Relaxed surfaces of Bi4O4Se3 (P4/mmm)

Miller indices refer to the conventional cell with roughly a = 3.9 Å, c = 13.8 Å. A slab's termination, or an adsorbate's site, needn't be the most stable one. Unless it was free, the lattice is the bulk crystal's, which may come from another functional.

A (112) slab (16 Bi, 16 O and 12 Se atoms), relaxed in r2SCAN+rVV10:
44
Lattice="5.5603 0 0 0 14.9086 0 0 0 24.1577" pbc="T T F"
Bi 0 10.504 7.59
Se 2.78 11.783 7.687
Bi 0 3.838 8.101
O 1.314 8.879 8.168
O 4.247 8.879 8.168
Se 2.78 5.321 8.407
Se 2.78 14.009 8.447
O 1.326 2.168 8.481
O 4.234 2.168 8.481
Bi 0 7.25 8.958
Bi 0 0.477 9.165
Bi 2.78 9.432 9.744
Bi 2.78 2.707 10.011
Se 0 10.812 10.338
O 1.386 7.723 10.645
O 4.174 7.723 10.645
Se 0 4.407 10.767
O 1.383 0.956 10.911
O 4.177 0.956 10.911
Se 0 12.948 11.203
Bi 2.78 6.093 11.333
Bi 2.78 14.242 11.516
Bi 0 8.316 12.642
Bi 0 1.558 12.825
Se 2.78 9.611 12.955
O 1.397 6.694 13.247
O 4.164 6.694 13.247
Se 2.78 3.244 13.391
O 1.394 14.835 13.513
O 4.166 14.835 13.513
Se 2.78 11.747 13.82
Bi 0 4.943 14.147
Bi 0 13.127 14.413
Bi 2.78 7.173 14.992
Bi 2.78 0.4 15.2
O 1.454 5.483 15.676
O 4.106 5.483 15.676
Se 0 8.55 15.711
Se 0 2.329 15.751
O 1.467 13.68 15.99
O 4.094 13.68 15.99
Bi 2.78 3.812 16.057
Se 0 10.776 16.47
Bi 2.78 12.055 16.568

A (106) slab (48 Bi, 48 O and 36 Se atoms), relaxed in r2SCAN+rVV10 with the first 50 atoms held:
132
Lattice="7.8635 0 0 0 27.347 0 0 0 26.4218" pbc="T T F"
Se 1.966 2.501 11.237
Se 5.898 2.501 11.237
Se 0 13.887 11.222
Se 3.932 13.887 11.222
Se 1.966 25.273 11.208
Se 5.898 25.273 11.208
Bi 0 4.934 11.499
Bi 3.932 4.934 11.499
O 0 7.269 11.594
O 3.932 7.269 11.594
Bi 1.966 16.486 11.768
Bi 5.898 16.486 11.768
O 1.966 18.81 11.845
O 5.898 18.81 11.845
O 1.966 5.573 12.588
O 5.898 5.573 12.588
Bi 1.966 7.897 12.665
Bi 5.898 7.897 12.665
O 0 17.114 12.839
O 3.932 17.114 12.839
Bi 0 19.449 12.934
Bi 3.932 19.449 12.934
Se 0 10.496 13.211
Se 3.932 10.496 13.211
Se 1.966 21.882 13.196
Se 5.898 21.882 13.196
Se 1.966 26.457 13.225
Se 5.898 26.457 13.225
Bi 0 1.542 13.488
Bi 3.932 1.542 13.488
O 0 3.877 13.583
O 3.932 3.877 13.583
Bi 1.966 13.094 13.757
Bi 5.898 13.094 13.757
O 1.966 15.418 13.833
O 5.898 15.418 13.833
O 1.966 2.181 14.577
O 5.898 2.181 14.577
Bi 1.966 4.505 14.654
Bi 5.898 4.505 14.654
O 0 13.723 14.828
O 3.932 13.723 14.828
Bi 0 16.057 14.923
Bi 3.932 16.057 14.923
Se 0 7.104 15.2
Se 3.932 7.104 15.2
Se 1.966 18.49 15.185
Se 5.898 18.49 15.185
Se 1.966 23.065 15.214
Se 5.898 23.065 15.214
Se 5.727 9.242 7.229
Se 0.024 20.859 7.477
Bi 3.838 11.663 7.683
Bi 7.625 11.675 7.687
O 3.76 13.882 7.755
O 7.695 13.861 7.752
Bi 6.021 23.269 7.889
Bi 1.913 23.383 7.876
O 5.931 25.546 8.05
O 1.969 25.567 8.065
Se 0.643 3.913 8.259
O 1.822 12.212 8.646
O 5.728 12.303 8.631
O 3.961 23.881 8.808
O 0.003 23.965 8.838
Se 2.199 2.312 8.895
Se 1.875 5.867 8.938
Bi 1.555 14.4 8.854
Bi 5.416 14.587 8.861
Se 5.919 1.435 9.131
Se 5.896 5.916 9.126
Bi 3.938 26.101 9.051
Bi 7.729 26.279 9.115
Bi 4.224 8.088 9.306
Se 3.983 17.311 9.315
Se 7.847 17.399 9.362
Bi 7.776 8.031 9.469
Bi 1.607 19.631 9.543
O 3.83 10.685 9.62
O 7.746 10.728 9.622
Bi 5.791 19.503 9.719
O 1.989 22.33 9.784
O 5.896 22.334 9.801
O 5.854 8.921 10.618
O 1.842 8.922 10.65
Bi 5.775 11.156 10.734
Bi 1.843 11.065 10.751
O 0.002 20.48 10.854
O 4.028 20.521 10.866
Bi 0.02 22.703 10.925
Bi 3.938 22.688 10.928
Bi 3.912 25.635 15.497
Bi 7.857 25.65 15.494
O 3.93 0.511 15.567
O 7.767 0.47 15.555
Bi 6.02 9.835 15.688
Bi 2.088 9.927 15.671
O 2.089 12.069 15.772
O 5.942 12.07 15.803
O 1.943 26.008 16.638
O 5.899 26.004 16.62
Bi 6.004 1.489 16.703
O 0.102 10.306 16.802
O 4.05 10.263 16.8
Bi 2.325 1.361 16.879
Bi 4.019 12.96 16.953
Se 3.948 3.592 17.06
Se 7.812 3.68 17.107
Bi 7.571 12.903 17.116
Se 5.899 15.075 17.296
Se 5.877 19.556 17.29
Bi 4.066 22.059 17.306
Bi 7.857 22.237 17.371
Se 2.057 15.124 17.483
Se 1.733 18.679 17.527
Bi 6.379 6.404 17.561
Bi 2.376 6.592 17.568
O 3.929 24.373 17.584
O 7.834 24.457 17.614
O 6.067 8.688 17.791
O 2.11 8.779 17.776
Se 3.288 17.078 18.163
O 1.963 22.771 18.357
O 5.864 22.792 18.372
Bi 2.018 24.955 18.546
Bi 5.774 25.069 18.533
O 0.172 7.109 18.667
O 4.1 7.13 18.67
Bi 0.094 9.329 18.738
Bi 4.17 9.316 18.735
Se 3.907 0.132 18.945
Se 6.068 11.749 19.193

A (216) slab (32 Bi, 32 O and 24 Se atoms), relaxed in r2SCAN+rVV10:
88
Lattice="8.7916 0 0 -3.5167 17.3968 0 0 0 25.1221" pbc="T T F"
O -2.818 15.371 7.25
Se 0.737 4.707 7.398
O 1.676 7.869 7.449
Bi 3.188 6.335 7.634
Bi -1.354 13.911 7.576
Se 4.296 1.915 7.653
Se 5.424 11.764 7.867
Bi -1.764 17.355 7.877
O -0.246 15.825 7.992
O 4.181 8.277 8.18
Bi 2.702 9.848 8.16
O 2.655 16.433 8.612
Se 6.078 5.681 8.681
Se 0.772 2.965 8.908
O -1.639 8.899 8.881
Bi 4.333 15.031 8.918
Bi 6.611 1.165 8.994
Bi 0.053 7.455 8.994
Se 1.682 13.107 9.054
O 5.323 16.947 9.316
O 0.992 9.407 9.534
Bi -1.121 10.978 9.463
Bi 0.953 15.716 9.802
O 2.472 0.28 9.947
Bi 5.375 8.336 10.07
O 3.521 10.014 10.201
Bi 3.49 2.223 10.298
Se 6.136 4.033 10.31
Se -1.753 13.978 10.328
Se 2.679 6.663 10.38
O 5.262 0.833 10.656
Bi 4.385 12.053 10.915
O 6.168 10.494 10.954
O 7.916 1.229 11.375
Bi -2.688 17.173 11.401
Bi 1.775 9.616 11.698
O 0.033 11.056 11.717
Se -0.886 7.796 11.797
Se 3.574 15.091 11.77
Se 2.576 4.98 11.948
Bi -0.015 3.22 12.001
O 1.672 1.758 12.141
O 2.626 11.573 12.285
Bi 0.926 13.058 12.372
Bi 6.107 0.804 12.75
O 4.407 2.289 12.837
O 5.362 12.104 12.981
Bi -1.743 10.642 13.121
Se 4.457 8.882 13.174
Se -0.872 6.066 13.326
O 7 2.806 13.405
Bi 5.258 4.245 13.424
Se -0.057 16.168 13.352
O -0.883 12.633 13.747
Bi -2.587 14.086 13.721
Bi 2.648 1.808 14.207
O 0.866 3.368 14.168
O 1.771 13.029 14.466
Se 4.355 7.199 14.742
Se 0.898 9.829 14.812
Bi 3.544 11.639 14.824
Se 5.269 17.281 14.794
O 3.512 3.848 14.921
Bi 1.658 5.526 15.053
O 4.562 13.582 15.175
Bi 2.564 15.543 15.321
O 6.041 4.455 15.588
Bi 8.155 2.884 15.659
O -1.807 14.311 15.806
Se 5.352 0.755 16.068
Bi 6.98 6.407 16.128
Bi 0.423 12.697 16.128
O -0.119 4.963 16.241
Se 6.261 10.897 16.214
Bi -0.816 16.228 16.204
Se 0.955 8.181 16.441
O 0.862 14.826 16.51
O 2.852 5.585 16.942
Bi 4.331 4.014 16.962
O 3.763 15.434 17.13
Bi 5.281 13.904 17.245
Se 1.609 2.097 17.255
Bi 3.845 7.526 17.488
Se 2.738 11.947 17.469
Bi 4.871 17.348 17.546
O 5.357 5.993 17.673
Se 6.296 9.155 17.724
O -2.457 15.888 17.872

A (101) slab (12 Bi, 12 O and 9 Se atoms), relaxed in r2SCAN+rVV10 with the first 11 atoms held:
33
Lattice="3.9317 0 0 0 14.3808 0 0 0 24.8296" pbc="T T F"
Bi 1.966 6.758 11.012
Bi 0 0.376 11.242
O 0 7.952 11.351
O 1.966 1.591 11.587
Se 1.966 10.568 12.095
Se 0 4.503 12.415
Se 1.966 12.818 12.735
O 1.966 7.415 13.242
O 0 1.054 13.478
Bi 0 8.63 13.588
Bi 1.966 2.248 13.818
Bi 1.966 7.555 7.509
Bi 0 1.439 7.62
O 0 8.785 7.585
O 1.966 2.492 7.923
Se 1.966 11.579 7.959
Se 0 5.6 8.608
Se 1.966 13.805 8.742
O 1.966 8.451 9.437
Bi 0 9.833 9.509
O 0 2.123 9.658
Bi 1.966 3.338 10.001
Bi 1.966 5.669 14.829
O 0 6.883 15.171
Bi 0 13.554 15.32
O 1.966 0.555 15.393
Se 1.966 9.582 16.088
Se 0 3.406 16.221
O 1.966 6.514 16.907
Se 1.966 11.807 16.87
O 0 0.221 17.245
Bi 0 7.567 17.21
Bi 1.966 1.451 17.321

A (103) slab (16 Bi, 16 O and 12 Se atoms), relaxed in r2SCAN+rVV10:
44
Lattice="3.9317 0 0 0 18.179 0 0 0 25.4906" pbc="T T F"
Se 1.966 11.183 7.176
O 1.966 7.863 7.283
Bi 1.966 5.763 7.787
Bi 0 8.995 7.961
O 0 17.037 8.076
Se 0 2.922 8.329
O 0 6.485 8.578
Bi 0 14.88 8.709
Bi 1.966 17.915 8.848
Se 1.966 12.461 9.157
O 1.966 15.814 9.467
O 1.966 5.294 9.987
Se 1.966 8.682 10.222
Bi 1.966 3.034 10.39
Bi 0 6.178 10.865
O 0 14.664 10.902
Se 0 0.183 11.164
O 0 4.057 11.542
Bi 0 12.321 11.736
Bi 1.966 15.467 11.833
Se 1.966 9.963 12.174
O 1.966 13.37 12.339
O 1.966 2.579 13.152
Se 1.966 5.986 13.317
Bi 1.966 0.482 13.658
Bi 0 3.629 13.754
O 0 11.892 13.949
Se 0 15.767 14.326
O 0 1.285 14.589
Bi 0 9.771 14.626
Bi 1.966 12.916 15.101
Se 1.966 7.267 15.268
O 1.966 10.656 15.503
O 1.966 0.136 16.024
Se 1.966 3.489 16.333
Bi 1.966 16.213 16.642
Bi 0 1.069 16.781
O 0 9.465 16.913
Se 0 13.027 17.161
O 0 17.091 17.415
Bi 0 6.955 17.53
Bi 1.966 10.187 17.704
O 1.966 8.087 18.207
Se 1.966 4.766 18.315

A (103) slab (24 Bi, 24 O and 18 Se atoms), relaxed in r2SCAN+rVV10:
66
Lattice="3.9317 0 0 0 18.179 0 0 0 31.4741" pbc="T T F"
Se 1.966 11.159 7.173
O 1.966 7.846 7.276
Bi 1.966 5.75 7.8
Bi 0 8.961 7.956
O 0 17.063 8.034
Se 0 2.924 8.33
O 0 6.487 8.583
Bi 0 14.928 8.666
Bi 1.966 17.941 8.826
Se 1.966 12.478 9.125
O 1.966 15.831 9.407
O 1.966 5.291 10
Se 1.966 8.7 10.227
Bi 1.966 3.039 10.388
Bi 0 6.189 10.892
O 0 14.618 10.858
Se 0 0.129 11.134
O 0 4.054 11.537
Bi 0 12.323 11.597
Bi 1.966 15.506 11.838
Se 1.966 10.004 12.166
O 1.966 13.353 12.39
O 1.966 2.572 13.143
Se 1.966 6.022 13.315
Bi 1.966 0.464 13.699
Bi 0 3.622 13.729
O 0 12.062 13.911
Se 0 15.707 14.191
O 0 1.283 14.54
Bi 0 9.769 14.684
Bi 1.966 12.966 14.736
Se 1.966 7.428 15.186
O 1.966 10.803 15.428
O 1.966 0.044 16.046
Se 1.966 3.42 16.288
Bi 1.966 16.06 16.738
Bi 0 1.078 16.79
O 0 9.564 16.934
Se 0 13.319 17.283
O 0 16.964 17.563
Bi 0 7.226 17.745
Bi 1.966 10.384 17.775
Se 1.966 4.825 18.159
O 1.966 8.275 18.331
O 1.966 15.673 19.084
Se 1.966 0.843 19.308
Bi 1.966 13.52 19.637
O 0 6.794 19.937
Bi 0 16.703 19.877
Se 0 10.718 20.341
Bi 0 4.658 20.582
O 0 14.408 20.616
Bi 1.966 7.809 21.086
Se 1.966 2.147 21.247
O 1.966 5.556 21.474
O 1.966 13.196 22.067
Se 1.966 16.548 22.349
Bi 1.966 11.085 22.648
Bi 0 14.098 22.809
O 0 4.36 22.891
Se 0 7.923 23.145
O 0 11.963 23.44
Bi 0 1.886 23.518
Bi 1.966 5.097 23.674
O 1.966 3.001 24.198
Se 1.966 17.868 24.301

A (106) slab (24 Bi, 24 O and 18 Se atoms), relaxed in r2SCAN+rVV10 with the first 27 atoms held:
66
Lattice="3.9317 0 0 0 27.347 0 0 0 26.1305" pbc="T T F"
O 0 20.506 10.85
Bi 0 22.841 10.945
Se 1.966 2.501 11.237
Se 0 13.887 11.222
Se 1.966 25.273 11.208
Bi 0 4.934 11.499
O 0 7.269 11.594
Bi 1.966 16.486 11.768
O 1.966 18.81 11.845
O 1.966 5.573 12.588
Bi 1.966 7.897 12.665
O 0 17.114 12.839
Bi 0 19.449 12.934
Se 0 10.496 13.211
Se 1.966 21.882 13.196
Se 1.966 26.457 13.225
Bi 0 1.542 13.488
O 0 3.877 13.583
Bi 1.966 13.094 13.757
O 1.966 15.418 13.833
O 1.966 2.181 14.577
Bi 1.966 4.505 14.654
O 0 13.723 14.828
Bi 0 16.057 14.923
Se 0 7.104 15.2
Se 1.966 18.49 15.185
Se 1.966 23.065 15.214
Se 1.966 9.222 7.305
Se 0 20.867 7.416
Bi 0 11.733 7.65
Se 1.966 3.838 7.723
O 0 13.949 7.802
Bi 1.966 22.854 7.791
O 1.966 25.694 7.811
O 1.966 12.315 8.681
Bi 1.966 14.567 8.834
Bi 0 26.008 8.758
O 0 23.899 8.914
Se 1.966 1.785 9.047
Se 1.966 5.611 9.164
Bi 0 8.452 9.236
Se 0 17.275 9.442
O 0 10.708 9.636
Bi 1.966 19.689 9.72
O 1.966 22.231 9.882
O 1.966 9.002 10.676
Bi 1.966 11.205 10.741
Bi 0 25.611 15.54
O 0 0.533 15.606
Bi 1.966 9.93 15.583
O 1.966 12.059 15.779
Bi 1.966 1.444 16.631
O 1.966 26.034 16.717
O 0 10.191 16.827
Bi 0 13.093 16.923
Se 0 3.532 17.119
Bi 0 21.87 17.185
Se 1.966 19.616 17.265
Bi 1.966 6.459 17.44
Se 1.966 15.014 17.391
O 0 24.48 17.616
O 1.966 8.655 17.829
O 1.966 22.678 18.343
Bi 1.966 24.761 18.53
O 0 7.034 18.555
Bi 0 9.146 18.667

A (102) slab (16 Bi, 16 O and 12 Se atoms), relaxed in r2SCAN+rVV10 with the first 17 atoms held:
44
Lattice="3.9317 0 0 0 15.9117 0 0 0 27.828" pbc="T T F"
O 1.966 13.464 11.439
Bi 0 5.856 11.637
Se 1.966 10.128 11.804
Bi 1.966 2.707 12.108
O 0 3.787 12.722
Se 0 0.184 12.935
O 0 12.492 13.148
Bi 1.966 13.572 13.762
Se 1.966 6.151 14.066
Bi 0 10.423 14.233
O 1.966 2.815 14.431
O 1.966 11.521 14.857
Bi 0 3.913 15.055
Se 1.966 8.185 15.222
Bi 1.966 0.764 15.526
O 0 1.844 16.14
Se 0 14.152 16.353
Se 1.966 9.948 6.93
Bi 0 14.125 7.469
O 1.966 6.706 7.757
O 1.966 15.21 7.9
Bi 0 7.933 8.207
Se 1.966 11.95 8.175
Bi 1.966 4.762 8.728
O 0 5.654 9.328
Se 0 2.014 9.594
O 0 14.36 9.57
Bi 1.966 15.719 10.033
Se 1.966 8.204 10.481
Bi 0 12.423 10.875
O 1.966 4.795 10.967
O 0 10.513 16.494
Bi 1.966 11.454 17.142
Se 1.966 4.271 17.509
O 1.966 0.922 17.831
Bi 0 8.097 17.965
O 1.966 9.501 18.274
Bi 0 1.908 18.411
Bi 1.966 14.745 18.704
Se 1.966 6.108 18.996
O 0 15.793 19.317
Se 0 12.073 19.747
O 0 8.731 20.022
Bi 1.966 9.968 20.366

A (102) slab (32 Bi, 32 O and 24 Se atoms), relaxed in r2SCAN+rVV10 with the first 34 atoms held:
88
Lattice="7.8635 0 0 0 15.9117 0 0 0 28.1323" pbc="T T F"
Bi 0 5.856 11.637
Bi 3.932 5.856 11.637
Se 1.966 10.128 11.804
Se 5.898 10.128 11.804
Bi 1.966 2.707 12.108
Bi 5.898 2.707 12.108
O 0 3.787 12.722
O 3.932 3.787 12.722
Se 0 0.184 12.935
Se 3.932 0.184 12.935
O 0 12.492 13.148
O 3.932 12.492 13.148
Bi 1.966 13.572 13.762
Bi 5.898 13.572 13.762
Se 1.966 6.151 14.066
Se 5.898 6.151 14.066
Bi 0 10.423 14.233
Bi 3.932 10.423 14.233
O 1.966 2.815 14.431
O 5.898 2.815 14.431
O 1.966 11.521 14.857
O 5.898 11.521 14.857
Bi 0 3.913 15.055
Bi 3.932 3.913 15.055
Se 1.966 8.185 15.222
Se 5.898 8.185 15.222
Bi 1.966 0.764 15.526
Bi 5.898 0.764 15.526
O 0 1.844 16.14
O 3.932 1.844 16.14
Se 0 14.152 16.353
Se 3.932 14.152 16.353
O 0 10.549 16.566
O 3.932 10.549 16.566
Se 1.966 9.974 7.012
Bi 4.054 14.129 7.59
Bi 7.741 14.129 7.59
O 1.966 6.599 7.66
O 5.898 6.612 7.738
O 1.966 15.039 8.127
O 5.898 15.343 8.072
Bi 0.09 7.613 8.207
Bi 3.842 7.613 8.207
Se 1.966 11.987 8.191
Se 5.898 12.027 8.193
Bi 5.898 4.608 8.781
Bi 1.966 4.354 8.851
O 0.017 5.672 9.329
O 3.915 5.672 9.329
Se 0.028 2.28 9.613
Se 3.904 2.28 9.613
O 3.978 14.437 9.739
O 7.817 14.437 9.739
Bi 1.966 15.518 10.218
Bi 5.898 15.566 10.283
Se 5.898 8.224 10.446
Se 1.966 8.155 10.532
Bi 3.965 12.369 10.838
Bi 7.831 12.369 10.838
O 1.966 4.789 11.004
O 5.898 4.816 10.992
O 1.966 13.46 11.37
O 5.898 13.484 11.454
Bi 1.966 11.637 17.116
Bi 5.898 11.742 17.157
Se 5.898 4.373 17.537
Se 1.966 4.379 17.584
O 1.966 0.885 17.76
O 5.898 0.824 17.911
Bi 3.947 8.454 17.893
Bi 7.848 8.454 17.893
O 1.966 9.628 18.278
O 5.898 9.648 18.286
Bi 3.994 1.885 18.59
Bi 7.801 1.885 18.59
Bi 1.966 14.789 18.666
Se 5.898 6.135 19.009
Se 1.966 6.172 19
O 0.223 15.841 19.482
O 3.709 15.841 19.482
Bi 5.898 15.243 19.697
Se 3.943 12.136 19.766
Se 7.852 12.136 19.766
O 0.001 8.866 19.987
O 3.93 8.866 19.987
Bi 1.966 10.102 20.403
Bi 5.898 10.092 20.411
Se 5.898 1.72 20.916
